Relaxed surfaces of Lu2C (Fd-3m)

Miller indices refer to the conventional cell with roughly a = 9.9 Å. A slab's termination, or an adsorbate's site, needn't be the most stable one. Unless it was free, the lattice is the bulk crystal's, which may come from another functional.

A (100) slab (12 C and 24 Lu atoms), relaxed in r2SCAN+D4:
36
Lattice="7.017 0 0 0 7.017 0 0 0 27.7995" pbc="T T F"
Lu 5.263 1.576 7.665
Lu 5.263 5.441 7.665
C 3.553 0 7.844
C 6.972 0 7.844
Lu 1.754 1.596 7.828
Lu 1.754 5.421 7.828
Lu 0.096 0 10.162
Lu 3.412 0 10.162
C 1.754 1.753 10.183
C 1.754 5.264 10.183
Lu 0.104 3.509 10.252
Lu 3.404 3.509 10.252
Lu 1.754 1.869 12.587
Lu 1.754 5.148 12.587
Lu 5.263 1.865 12.745
C -0.001 3.509 12.657
C 3.509 3.509 12.657
Lu 5.263 5.152 12.745
C 5.263 1.755 15.143
Lu 3.62 3.509 15.055
Lu 6.906 3.509 15.055
C 5.263 5.262 15.143
Lu 3.624 0 15.213
Lu 6.902 0 15.213
Lu 5.263 1.65 17.548
Lu 5.263 5.367 17.548
C 0.001 0 17.616
C 3.507 0 17.616
Lu 1.754 1.658 17.638
Lu 1.754 5.359 17.638
Lu 0.158 0 19.972
Lu 3.35 0 19.972
C 1.754 1.799 19.955
C 1.754 5.218 19.955
Lu 0.179 3.509 20.135
Lu 3.33 3.509 20.135

A (111) slab (16 C and 32 Lu atoms), relaxed in r2SCAN+D4:
48
Lattice="7.017 0 0 0 12.1539 0 0 0 26.6988" pbc="T T F"
C 1.754 1.019 8.089
Lu 0.117 1.972 9.109
Lu 3.392 1.972 9.109
Lu 1.754 11.263 9.08
Lu 1.754 5.06 9.239
Lu 5.263 5.195 9.184
Lu 3.594 8.048 9.178
Lu 6.932 8.048 9.178
Lu 5.263 11.14 9.25
C 3.517 6.088 10.426
C 7.009 6.088 10.426
C 5.263 9.078 10.421
C 1.754 3.119 10.502
C 3.567 12.11 10.497
C 6.958 12.11 10.497
Lu 1.754 1.007 11.711
Lu 5.263 7.093 11.839
Lu 5.263 0.882 11.893
Lu 0.105 4.116 11.905
Lu 3.403 4.116 11.905
Lu 1.754 6.993 11.9
Lu 3.603 10.182 11.89
Lu 6.923 10.182 11.89
C 1.754 5.109 13.338
C 5.263 11.096 13.361
Lu 1.754 3.169 14.806
Lu 0.094 6.023 14.809
Lu 3.414 6.023 14.809
Lu 5.263 9.212 14.798
Lu 3.614 12.089 14.794
Lu 6.912 12.089 14.794
Lu 1.754 9.113 14.86
Lu 5.263 3.044 14.988
C 5.263 0.933 16.197
C 0.059 4.096 16.202
C 3.45 4.096 16.202
C 1.754 7.127 16.278
C 0.008 10.117 16.273
C 3.5 10.117 16.273
Lu 1.754 5.065 17.449
Lu 0.085 8.158 17.521
Lu 3.423 8.158 17.521
Lu 1.754 11.01 17.515
Lu 5.263 11.145 17.46
Lu 3.625 2.079 17.589
Lu 6.9 2.079 17.589
Lu 5.263 4.942 17.619
C 5.263 3.032 18.609

A (111) slab (8 C and 16 Lu atoms), relaxed in r2SCAN+D4 with the first 12 atoms held:
24
Lattice="7.017 0 0 -3.5085 6.0769 0 0 0 25.2217" pbc="T T F"
Lu 5.263 1.013 10.306
Lu 1.754 0.886 10.395
Lu -0.11 4.115 10.395
Lu 3.618 4.115 10.395
C -1.754 5.064 11.872
Lu -1.754 3.165 13.349
Lu -3.399 6.014 13.349
Lu -0.11 6.014 13.349
Lu 1.754 3.038 13.439
C 1.754 1.013 14.737
C 0 4.051 14.737
C 3.509 4.051 14.737
Lu -0.077 1.981 7.676
Lu 3.586 1.981 7.676
Lu -1.754 5.064 7.703
Lu 1.754 5.153 7.676
C 3.515 0.004 8.93
C 7.011 0.004 8.93
C 5.263 3.031 8.93
Lu -1.754 5.064 15.947
Lu 0.135 2.104 16.14
Lu 3.374 2.104 16.14
Lu 1.754 4.908 16.14
C 1.754 3.038 17.207

A (511) slab (24 C and 48 Lu atoms), relaxed in r2SCAN+D4 with the first 31 atoms held:
72
Lattice="7.017 0 0 -3.5085 18.2308 0 0 0 28.1759" pbc="T T F"
C 1.754 4.389 11.962
C 0 13.504 11.962
C 3.509 13.504 11.962
Lu -1.754 15.108 12.335
Lu 0.11 6.098 12.365
Lu 3.399 6.098 12.365
Lu 1.754 15.066 12.484
C 1.754 7.765 12.917
Lu 1.754 0.464 13.349
Lu 5.263 0.422 13.499
Lu 0.11 9.432 13.469
Lu 3.399 9.432 13.469
C 0 2.026 13.872
C 3.509 2.026 13.872
C 1.754 11.141 13.872
Lu 1.754 3.629 14.245
Lu 0.11 12.85 14.274
Lu 3.399 12.85 14.274
Lu 5.263 3.587 14.394
C 1.754 14.517 14.826
Lu 1.754 7.216 15.259
Lu 5.263 7.174 15.408
Lu 0.11 16.184 15.379
Lu 3.399 16.184 15.379
C 0 8.778 15.781
C 3.509 8.778 15.781
C 1.754 17.893 15.781
Lu -0.11 1.372 16.184
Lu 3.618 1.372 16.184
Lu 1.754 10.381 16.154
Lu -1.754 10.339 16.304
Lu 1.754 16.744 7.754
Lu -1.754 16.692 7.875
C 0.044 18.182 8.306
C 3.465 18.182 8.306
Lu 5.263 1.553 8.596
Lu 1.754 1.521 8.732
Lu 5.263 5.258 9.557
Lu 1.754 5.18 9.709
Lu -0.075 14.215 9.701
Lu 3.583 14.215 9.701
C -1.754 15.803 10.047
C -0.041 6.728 10.15
C 3.55 6.728 10.15
Lu 5.263 8.31 10.401
Lu 1.754 8.273 10.575
Lu -0.093 17.579 10.556
Lu 3.602 17.58 10.556
C 1.754 0.999 11.025
Lu 0.102 2.691 11.556
Lu 3.407 2.691 11.556
Lu -1.754 11.936 11.553
Lu 1.754 11.865 11.63
C 5.263 3.094 16.654
Lu 1.755 13.915 17.161
Lu -0.175 4.684 17.29
Lu 3.684 4.684 17.29
Lu -1.754 13.914 17.283
C 5.263 6.375 17.567
C 0.047 15.507 17.666
C 3.463 15.508 17.666
Lu 1.755 17.002 18.031
Lu -0.145 8.09 18.067
Lu 3.653 8.09 18.067
Lu -1.753 17.003 18.274
C -1.754 9.765 18.539
Lu -0.167 11.357 19.161
Lu 3.677 11.357 19.162
C -1.753 12.973 19.388
Lu -0.168 14.678 19.989
Lu 3.68 14.679 19.99
C -1.752 16.107 20.229

A (511) slab (24 C and 48 Lu atoms), relaxed in r2SCAN+D4 with the first 30 atoms held:
72
Lattice="7.017 0 0 -3.5085 18.2308 0 0 0 27.6239" pbc="T T F"
Lu 0.11 2.68 11.559
Lu 3.399 2.68 11.559
Lu 1.754 11.901 11.589
C 1.754 4.389 11.962
C 0 13.504 11.962
C 3.509 13.504 11.962
Lu -1.754 15.108 12.335
Lu 0.11 6.098 12.365
Lu 3.399 6.098 12.365
Lu 1.754 15.066 12.484
C 1.754 7.765 12.917
Lu 1.754 0.464 13.349
Lu 5.263 0.422 13.499
Lu 0.11 9.432 13.469
Lu 3.399 9.432 13.469
C 0 2.026 13.872
C 3.509 2.026 13.872
C 1.754 11.141 13.872
Lu 1.754 3.629 14.245
Lu 0.11 12.85 14.274
Lu 3.399 12.85 14.274
Lu 5.263 3.587 14.394
C 1.754 14.517 14.826
Lu 1.754 7.216 15.259
Lu 5.263 7.174 15.408
Lu 0.11 16.184 15.379
Lu 3.399 16.184 15.379
C 0 8.778 15.781
C 3.509 8.778 15.781
C 1.754 17.893 15.781
Lu 1.754 16.883 7.625
Lu -1.755 16.763 7.878
C 3.556 0.029 8.263
C 6.969 0.028 8.263
Lu 5.262 1.629 8.591
Lu 1.754 1.587 8.717
C -1.755 12.856 9.365
Lu 5.263 5.256 9.558
Lu -0.125 14.228 9.633
Lu 3.633 14.228 9.633
Lu 1.754 5.184 9.708
C -1.754 15.98 10.04
C -0.041 6.729 10.154
C 3.549 6.729 10.154
Lu 5.263 8.297 10.402
Lu -0.097 17.606 10.524
Lu 3.605 17.606 10.524
Lu 1.754 8.273 10.586
C 1.754 1.032 11.01
Lu -1.754 11.932 11.33
Lu -0.124 1.43 16.17
Lu 3.632 1.43 16.17
Lu -1.754 10.344 16.249
Lu 1.754 10.375 16.151
C 5.263 3.144 16.652
Lu 1.755 13.914 17.135
Lu -1.754 13.854 17.173
Lu -0.173 4.717 17.298
Lu 3.682 4.717 17.298
C 5.263 6.412 17.583
C -0.014 15.537 17.727
C 3.522 15.537 17.727
Lu 1.755 17.078 18.045
Lu -0.145 8.122 18.062
Lu 3.654 8.122 18.062
Lu -1.754 17.01 18.133
C -1.754 9.846 18.519
Lu -0.159 11.405 19.108
Lu 3.669 11.405 19.108
C -1.753 13.128 19.399
Lu -0.113 14.692 19.854
Lu 3.623 14.692 19.854

A (311) slab (16 C and 32 Lu atoms), relaxed in r2SCAN+D4 with the first 19 atoms held:
48
Lattice="7.017 0 0 -3.5085 11.6365 0 0 0 27.1616" pbc="T T F"
Lu 5.263 4.893 12.015
Lu -0.11 10.612 11.968
Lu 3.618 10.612 11.968
Lu 1.754 4.826 12.155
C 1.754 0.529 12.786
C 0 6.347 12.786
C 3.509 6.347 12.786
Lu -1.754 7.868 13.417
Lu 0.11 2.083 13.604
Lu 3.399 2.083 13.604
Lu 1.754 7.802 13.557
C 1.754 3.703 14.282
Lu 0.11 5.322 14.96
Lu 3.399 5.322 14.96
Lu -1.754 11.24 15.007
Lu 1.754 11.174 15.147
C 0 1.058 15.778
C 3.509 1.058 15.778
C 1.754 6.876 15.778
Lu -0.112 1.176 7.782
Lu 3.621 1.176 7.782
C 5.263 2.635 8.472
Lu -0.159 4.299 9.015
Lu 3.667 4.299 9.015
Lu 1.754 10.258 9.118
Lu -1.754 10.182 9.165
C 3.524 0.009 9.751
C 7.001 0.009 9.751
C 5.263 5.707 9.861
Lu 1.754 1.507 10.599
Lu 5.263 1.574 10.566
Lu -0.117 7.321 10.614
Lu 3.626 7.321 10.614
C -1.754 8.984 11.175
Lu 1.754 2.579 16.36
Lu 0.096 8.419 16.523
Lu 3.413 8.419 16.523
Lu 5.263 2.505 16.657
C 1.754 9.946 17.27
Lu 1.754 5.939 17.94
Lu 0.125 11.607 17.957
Lu 3.384 11.607 17.957
Lu -1.754 5.874 18.079
C 5.263 1.277 18.448
C -0.047 7.404 18.649
C 3.555 7.404 18.649
Lu 1.754 8.811 19.272
Lu -1.754 8.661 19.494

A (211) slab (24 C and 48 Lu atoms), relaxed in r2SCAN+D4 with the first 33 atoms held:
72
Lattice="7.017 0 0 0 17.1882 0 0 0 28.3434" pbc="T T F"
C 0 11.459 11.608
C 3.509 11.459 11.608
Lu 3.618 7.117 11.671
Lu 6.907 7.117 11.671
Lu 1.754 12.846 12.494
C 1.754 0 12.621
Lu 5.263 4.431 12.621
C 5.263 8.594 12.621
Lu 5.263 12.757 12.621
Lu 1.754 4.342 12.747
C 0 5.729 13.634
C 3.509 5.729 13.634
Lu 3.618 10.071 13.57
Lu 6.907 10.071 13.57
Lu 0.11 1.388 13.697
Lu 3.399 1.388 13.697
Lu 5.263 7.117 14.52
C 1.754 2.865 14.646
Lu 1.754 7.028 14.646
C 5.263 11.459 14.646
Lu 1.754 15.89 14.646
Lu 5.263 15.801 14.773
Lu 0.11 4.342 15.596
Lu 3.399 4.342 15.596
C 0 0 15.659
C 3.509 0 15.659
Lu 3.618 12.846 15.723
Lu 6.907 12.846 15.723
Lu 1.754 1.388 16.546
Lu 5.263 1.298 16.672
C 1.754 5.729 16.672
Lu 5.263 10.161 16.672
C 5.263 14.323 16.672
Lu 3.628 1.496 7.836
Lu 6.898 1.496 7.836
Lu 1.754 15.832 8.717
Lu 5.263 15.906 8.685
C 5.263 2.823 8.768
Lu 3.672 4.377 9.584
Lu 6.853 4.377 9.584
C 3.528 17.181 9.562
C 6.998 17.181 9.562
Lu 0.079 12.875 9.698
Lu 3.43 12.875 9.698
C 1.754 14.297 10.532
Lu 1.754 1.323 10.637
Lu 5.263 1.386 10.636
C 5.263 5.639 10.653
Lu 5.263 10.082 10.749
Lu 1.754 10.183 10.677
Lu 0.107 15.787 11.581
Lu 3.402 15.787 11.581
Lu 1.754 10.088 16.888
Lu 3.647 15.834 17.622
Lu 6.879 15.834 17.622
Lu 0.095 7.116 17.684
Lu 3.413 7.116 17.684
C 3.566 11.484 17.703
C 6.959 11.484 17.703
C 5.263 17.077 18.328
Lu 5.263 12.847 18.494
Lu 1.754 4.427 18.632
C 1.754 8.493 18.71
Lu 5.263 4.312 18.769
Lu 1.754 12.703 18.771
C 3.555 5.733 19.593
C 6.97 5.733 19.593
Lu 0.118 9.995 19.681
Lu 3.391 9.995 19.681
C 1.754 11.225 20.335
Lu 1.754 6.995 20.466
Lu 5.263 6.818 20.65

A (221) slab (28 C and 56 Lu atoms), relaxed in r2SCAN+D4 with the first 38 atoms held:
84
Lattice="7.017 0 0 0 21.0511 0 0 0 29.2209" pbc="T T F"
Lu 5.263 12.17 12.427
Lu 1.754 12.316 12.375
C 0 17.543 12.504
C 3.509 17.543 12.504
Lu 5.263 1.718 12.633
Lu 1.754 1.864 12.582
C 5.263 9.941 13.331
Lu 0.11 15.277 13.305
Lu 3.399 15.277 13.305
C 5.263 20.466 13.331
Lu 0.11 4.605 13.357
Lu 3.399 4.605 13.357
Lu 5.263 18.164 14.029
Lu 1.754 18.018 14.081
C 0 2.339 14.158
C 3.509 2.339 14.158
Lu 5.263 7.711 14.236
Lu 1.754 7.565 14.287
Lu 3.618 0.073 14.959
Lu 6.907 0.073 14.959
C 1.754 5.263 14.985
Lu 3.618 10.453 15.011
Lu 6.907 10.453 15.011
C 1.754 15.788 14.985
Lu 5.263 2.814 15.735
Lu 1.754 2.96 15.683
C 0 8.187 15.812
C 3.509 8.187 15.812
Lu 5.263 13.413 15.941
Lu 1.754 13.559 15.89
C 5.263 0.585 16.639
Lu 0.11 5.921 16.613
Lu 3.399 5.921 16.613
C 5.263 11.11 16.639
Lu 0.11 16.3 16.665
Lu 3.399 16.3 16.665
Lu 5.263 8.808 17.337
Lu 1.754 8.662 17.389
Lu 1.754 5.38 7.678
Lu 5.263 5.258 7.832
C 1.754 3.45 8.468
Lu 3.589 8.142 8.516
Lu 6.937 8.142 8.516
C 3.563 5.961 9.145
C 6.963 5.961 9.145
Lu 5.263 11.1 9.334
Lu 1.754 11.198 9.315
Lu 0.149 3.488 9.937
Lu 3.359 3.488 9.937
C 5.263 8.814 9.97
Lu 0.08 13.978 10.113
Lu 3.428 13.978 10.113
Lu 1.754 6.267 10.779
Lu 5.263 6.463 10.79
C 0.007 11.725 10.784
C 3.501 11.725 10.784
Lu 1.754 16.946 10.994
Lu 5.263 17.042 10.991
C 1.754 14.636 11.608
C 1.754 4.067 11.671
Lu 3.604 9.434 11.677
Lu 6.922 9.434 11.677
Lu 3.604 19.839 11.768
Lu 6.922 19.839 11.768
C 0.048 14.08 17.463
C 3.46 14.08 17.463
Lu 5.263 19.398 17.488
Lu 1.754 19.261 17.612
C 1.754 6.567 17.87
Lu 3.615 1.115 18.213
Lu 6.911 1.115 18.213
Lu 3.646 11.807 18.285
Lu 6.88 11.807 18.285
C 1.754 16.944 18.331
Lu 1.754 14.681 18.919
Lu 5.263 14.544 19.025
C 3.566 20.039 19.073
C 6.96 20.039 19.073
C 5.263 12.459 19.555
Lu 0.134 17.715 19.985
Lu 3.375 17.715 19.985
Lu 5.263 20.36 20.551
Lu 1.754 20.534 20.587
C 1.754 18.527 21.182

A (331) slab (20 C and 40 Lu atoms), relaxed in r2SCAN+D4 with the first 26 atoms held:
60
Lattice="7.017 0 0 3.5085 15.2933 0 0 0 28.2417" pbc="T T F"
Lu 3.618 8.929 12.067
Lu 6.907 8.929 12.067
Lu 5.263 1.157 12.209
Lu 1.754 1.308 12.173
C 8.771 14.086 12.654
Lu 5.263 11.571 13.134
Lu 8.771 11.721 13.098
Lu 3.399 3.949 13.24
Lu 7.127 3.949 13.24
C 3.509 1.61 13.792
C 7.017 1.61 13.792
C 5.263 9.256 13.792
Lu 3.399 14.564 14.343
Lu 7.127 14.564 14.343
Lu 5.263 6.942 14.45
Lu 1.754 6.791 14.485
C 1.754 4.427 14.93
Lu 5.263 1.912 15.41
Lu 1.754 2.063 15.375
Lu 3.618 9.583 15.517
Lu 6.907 9.583 15.517
C 3.509 7.244 16.068
C 7.017 7.244 16.068
C 8.771 14.891 16.068
Lu 3.399 4.905 16.62
Lu 7.127 4.905 16.62
Lu 1.754 5.276 7.816
Lu 5.263 5.293 7.822
Lu 3.588 7.943 8.765
Lu 6.937 7.943 8.765
C 3.508 5.631 9.285
C 7.017 5.631 9.285
Lu 3.419 3.297 9.848
Lu 7.106 3.297 9.848
Lu 5.263 10.819 9.928
Lu 8.771 10.912 9.95
C 5.263 8.479 10.339
Lu 1.754 5.967 10.97
Lu 5.263 6.101 10.952
Lu 3.414 13.643 11.031
Lu 7.111 13.643 11.031
C 3.5 11.326 11.449
C 7.026 11.326 11.449
C 1.754 3.6 11.462
Lu 5.263 12.401 16.802
Lu 8.771 12.63 16.754
C 5.263 9.971 17.219
Lu 5.263 7.699 17.56
Lu 1.754 7.527 17.668
Lu 7.173 15.252 17.845
Lu 10.37 15.252 17.845
C 1.754 5.401 17.938
C 3.518 12.868 18.314
C 7.008 12.868 18.314
Lu 3.645 10.584 18.947
Lu 6.881 10.584 18.947
C 8.771 15.236 19.324
Lu 5.263 13.236 19.89
Lu 8.771 13.224 19.889
C 5.263 11.164 20.275

A (531) slab (28 C and 56 Lu atoms), relaxed in r2SCAN+D4 with the first 33 atoms held:
84
Lattice="12.1539 0 0 -2.0256 11.9839 0 0 0 28.4496" pbc="T T F"
C 0 6.163 12.115
Lu 5.001 3.863 12.443
Lu 11.078 4.055 12.547
Lu 10.002 9.908 12.574
Lu 4.051 9.865 12.652
C 4.051 1.712 12.954
C 3.038 7.704 12.954
C 9.115 7.704 12.954
Lu 2.026 5.543 13.255
Lu 8.229 5.5 13.334
Lu 7.153 11.353 13.36
Lu 1.076 11.545 13.465
C 6.077 9.245 13.792
Lu -1.076 6.944 14.12
Lu 5.001 7.137 14.225
Lu 0 0.963 14.33
Lu 5.95 1.006 14.251
C 10.128 4.794 14.631
C 3.038 10.786 14.631
C 9.115 10.786 14.631
Lu 8.103 8.624 14.932
Lu 3.102 2.45 15.037
Lu 2.152 8.581 15.011
Lu 9.179 2.643 15.142
C 2.026 0.342 15.47
Lu 5.001 10.026 15.797
Lu -0.127 4.087 15.928
Lu -1.076 10.218 15.902
Lu 6.077 4.045 16.007
C 5.064 1.883 16.308
C 11.141 1.883 16.308
C 4.051 7.875 16.308
Lu 2.026 11.706 16.61
Lu 10.295 0.667 7.786
C 8.075 4.048 8.251
Lu 1.089 1.968 8.413
Lu 7.142 2.186 8.478
C 10.119 11.974 8.943
Lu 10.002 3.679 9.158
Lu 9.159 9.905 9.33
Lu 3.965 3.612 9.397
C 9.142 1.388 9.599
C 2.901 1.521 9.7
Lu 7.22 5.178 9.897
C 2.031 7.27 9.926
Lu 0.015 11.36 9.958
Lu 1.108 5.345 10.112
Lu 6.233 11.292 10.057
C 5.978 2.991 10.391
Lu 11.091 0.8 10.901
Lu 4.928 0.935 10.917
Lu 3.919 6.867 10.881
Lu 10.175 6.802 11.039
C 8.082 10.601 11.231
C 3.069 4.547 11.287
C 9.134 4.643 11.257
Lu 8.082 2.492 11.526
Lu 1.095 8.288 11.596
Lu 2.116 2.412 11.745
Lu 7.17 8.433 11.822
Lu 9.155 5.562 16.693
Lu 8.242 11.616 16.666
Lu 3.141 5.764 16.845
C 8.072 3.364 17.203
Lu 0.933 1.084 17.457
Lu 7.006 1.282 17.495
Lu 0.018 7.168 17.529
Lu 5.973 7.214 17.687
C 10.169 10.857 17.923
C 11.136 4.957 18.028
C 5.063 4.81 18.058
Lu 4.111 2.729 18.288
Lu 10.119 2.817 18.261
Lu 3.188 8.678 18.464
Lu 9.177 8.856 18.456
C 1.927 6.463 18.871
Lu 7.076 4.314 19.043
Lu 0.931 4.437 19.15
Lu -0.214 10.267 19.203
C 4.811 7.648 19.481
C -1 8.051 19.475
Lu 10.222 5.988 19.858
Lu 3.975 5.792 19.96
Lu 0.884 7.453 20.605
